Relaxed structures from a DFT study of the aqueous oxidation of the Ge-Ge bond of GeH(GeH3)F-GeH3 (a cluster model of germanium) by H2O2; 3 further explicit waters

They can include metastable forms and fragments. Learned potentials proposed many of the starting structures.

The reactants' complex (1 F, 3 Ge, 15 H and 5 O atoms, singlet), relaxed in B3LYP-D4 in a continuum of water:
24
pbc="F F F"
F 0.85 -0.588 1.535
Ge 0.285 -2.099 0.612
Ge 1.861 -2.256 -1.249
Ge -2.074 -1.664 0.149
O -0.245 3.184 0.475
O -1.217 3.083 -0.587
O 1.898 1.406 -0.173
O -0.053 1.16 -2.113
O -1.068 1.304 2.194
H 0.518 -3.172 1.698
H 1.341 -1.467 -2.461
H 2.013 -3.742 -1.627
H 3.221 -1.693 -0.798
H -2.868 -1.594 1.466
H -2.603 -2.823 -0.717
H -2.217 -0.339 -0.617
H -0.591 2.538 1.156
H -0.832 2.376 -1.177
H 1.676 0.692 0.455
H 1.305 2.14 0.094
H 0.735 1.088 -1.524
H -0.531 0.326 -1.984
H -1.001 1.542 3.131
H -0.402 0.598 2.061

The products' complex (1 F, 3 Ge, 15 H and 5 O atoms, singlet), relaxed in B3LYP-D4 in a continuum of water:
24
pbc="F F F"
F -0.699 -2.754 0.417
Ge 0.754 -1.679 0.628
Ge 0.342 -0.289 2.588
Ge 1.159 -1.17 -2.568
O 0.688 -0.669 -0.863
O -0.779 3.076 0.304
O -3.042 -1.123 0.704
O 1.634 1.871 -0.216
O -1.762 0.743 -0.909
H 1.913 -2.681 0.489
H -0.233 -1.202 3.681
H -0.653 0.81 2.2
H 1.687 0.308 3.027
H -0.157 -1.451 -3.305
H 2.045 -2.416 -2.432
H 1.906 0.047 -3.127
H -0.91 0.256 -0.935
H 0.132 2.716 0.159
H -0.917 3.015 1.262
H -2.352 -1.809 0.684
H 2.092 2.237 -0.987
H 1.336 0.974 -0.496
H -1.531 1.59 -0.465
H -2.653 -0.4 0.158

An intermediate (1 F, 3 Ge, 15 H and 5 O atoms, singlet), relaxed in B3LYP-D4 in a continuum of water:
24
pbc="F F F"
F 1.591 1.651 0.742
Ge 0.366 0.655 -0.623
Ge 0.656 2.452 -2.24
Ge -1.469 0.854 0.981
O -0.626 -0.622 -1.853
O -1.961 -0.143 -2.153
O 1.93 -0.319 2.372
O -0.733 -2.68 -0.21
O 0.208 -2.115 2.032
H 1.421 -0.468 -0.564
H 0.299 3.814 -1.609
H 2.117 2.525 -2.735
H -0.256 2.234 -3.468
H -0.934 0.969 2.424
H -2.435 -0.347 0.922
H -2.285 2.133 0.689
H -0.742 -1.925 -0.879
H -1.812 0.428 -2.928
H 1.847 0.477 1.767
H 2.821 -0.673 2.221
H -0.223 -3.395 -0.622
H -0.153 -2.303 1.048
H 0.925 -1.343 2.103
H -0.553 -1.86 2.583
